Relaxed structures from a DFT study of the reaction CH3* → CH3(g) (desorption of a radical) at a surface Ga atom on otherwise clean GaAs(001)-c(4×4)α

They can include metastable forms and reference structures, such as a clean host or a free molecule. Learned potentials proposed many of the starting structures, and made any amorphous part.

A slab (As35CGa27H15), relaxed in r2SCAN+rVV10 with the first 28 atoms held:
78
Lattice="11.2954 0 0 0 11.2954 0 0 0 25" pbc="T T F"
H 0.589 0.589 6
H 6.237 0.589 6
H 2.235 2.235 6
H 7.882 2.235 6
H 5.058 5.058 6
H 10.706 5.058 6
H 0.589 6.237 6
H 6.237 6.237 6
H 2.235 7.882 6
H 7.882 7.882 6
H 5.058 10.706 6
H 10.706 10.706 6
As 1.412 1.412 6.994
As 7.06 1.412 6.994
As 4.236 4.236 6.994
As 9.883 4.236 6.994
As 1.412 7.06 6.994
As 7.06 7.06 6.994
As 4.236 9.883 6.994
As 9.883 9.883 6.994
Ga 2.824 0 8.406
Ga 8.472 0 8.406
Ga 0 2.824 8.406
Ga 5.648 2.824 8.406
Ga 2.824 5.648 8.406
Ga 8.472 5.648 8.406
Ga 0 8.472 8.406
Ga 5.648 8.472 8.406
As 9.877 1.433 9.806
As 4.233 1.46 9.82
As 1.46 4.233 9.82
As 7.087 4.219 9.817
As 4.219 7.087 9.817
As 9.887 7.101 9.816
As 1.433 9.877 9.806
As 7.101 9.887 9.816
Ga 0.017 0.017 11.218
Ga 5.695 0.049 11.214
Ga 5.596 5.596 11.198
Ga 0.049 5.695 11.215
Ga 8.586 8.587 11.248
Ga 2.903 2.903 11.278
Ga 8.537 2.864 11.256
Ga 2.864 8.536 11.256
As 7.082 7.082 12.443
As 1.451 1.451 12.575
As 9.995 4.244 12.625
As 4.244 9.995 12.625
As 7.119 1.455 12.661
As 1.456 7.118 12.661
As 9.956 9.956 12.742
As 4.258 4.258 12.777
Ga 8.416 5.637 13.835
Ga 5.637 8.415 13.836
Ga 2.808 0.114 14.095
Ga 0.115 2.809 14.096
Ga 8.631 0.211 14.156
Ga 5.672 2.753 14.167
Ga 2.753 5.672 14.167
Ga 0.211 8.63 14.156
As 9.813 7.084 15.252
As 7.084 9.813 15.252
As 7.082 4.375 15.451
As 4.375 7.081 15.452
As 4.223 1.423 15.633
As 1.424 4.222 15.634
As 10.151 1.367 15.684
As 1.367 10.151 15.683
Ga 9.235 3.535 16.091
Ga 3.535 9.234 16.091
As 10.834 5.359 16.735
As 8.158 8.158 16.749
As 5.358 10.834 16.733
Ga 6.35 6.349 16.793
H 5.13 5.121 18.662
C 5.899 5.894 18.65
H 6.783 5.525 19.172
H 5.526 6.775 19.174

A slab (As35CGa27H15, net moment 1 μB), relaxed in r2SCAN+rVV10 with the first 28 atoms held:
78
Lattice="11.2954 0 0 0 11.2954 0 0 0 25" pbc="T T F"
H 0.589 0.589 6
H 6.237 0.589 6
H 2.235 2.235 6
H 7.882 2.235 6
H 5.058 5.058 6
H 10.706 5.058 6
H 0.589 6.237 6
H 6.237 6.237 6
H 2.235 7.882 6
H 7.882 7.882 6
H 5.058 10.706 6
H 10.706 10.706 6
As 1.412 1.412 6.994
As 7.06 1.412 6.994
As 4.236 4.236 6.994
As 9.883 4.236 6.994
As 1.412 7.06 6.994
As 7.06 7.06 6.994
As 4.236 9.883 6.994
As 9.883 9.883 6.994
Ga 2.824 0 8.406
Ga 8.472 0 8.406
Ga 0 2.824 8.406
Ga 5.648 2.824 8.406
Ga 2.824 5.648 8.406
Ga 8.472 5.648 8.406
Ga 0 8.472 8.406
Ga 5.648 8.472 8.406
As 9.876 1.434 9.807
As 4.233 1.462 9.82
As 1.462 4.233 9.82
As 7.088 4.214 9.814
As 4.214 7.088 9.814
As 9.887 7.101 9.816
As 1.434 9.876 9.807
As 7.101 9.887 9.816
Ga 0.018 0.018 11.218
Ga 5.698 0.054 11.216
Ga 5.604 5.604 11.196
Ga 0.054 5.698 11.216
Ga 8.58 8.58 11.249
Ga 2.908 2.908 11.28
Ga 8.544 2.87 11.26
Ga 2.87 8.544 11.26
As 7.079 7.079 12.448
As 1.454 1.454 12.574
As 9.994 4.253 12.625
As 4.253 9.993 12.625
As 7.12 1.463 12.666
As 1.464 7.119 12.666
As 9.954 9.954 12.737
As 4.266 4.266 12.779
Ga 8.427 5.65 13.852
Ga 5.651 8.427 13.852
Ga 2.833 0.135 14.095
Ga 0.135 2.833 14.095
Ga 8.626 0.198 14.155
Ga 5.677 2.76 14.179
Ga 2.76 5.676 14.179
Ga 0.198 8.625 14.155
As 9.814 7.091 15.269
As 7.091 9.814 15.269
As 7.096 4.381 15.462
As 4.381 7.095 15.462
As 4.224 1.441 15.65
As 10.153 1.382 15.656
As 1.441 4.224 15.651
As 1.383 10.152 15.655
Ga 9.273 3.572 16.12
Ga 3.573 9.273 16.12
As 10.864 5.387 16.764
Ga 6.371 6.37 16.814
As 8.176 8.176 16.789
As 5.387 10.865 16.764
H 5.112 5.113 18.638
C 5.884 5.883 18.655
H 6.757 5.501 19.187
H 5.505 6.756 19.189
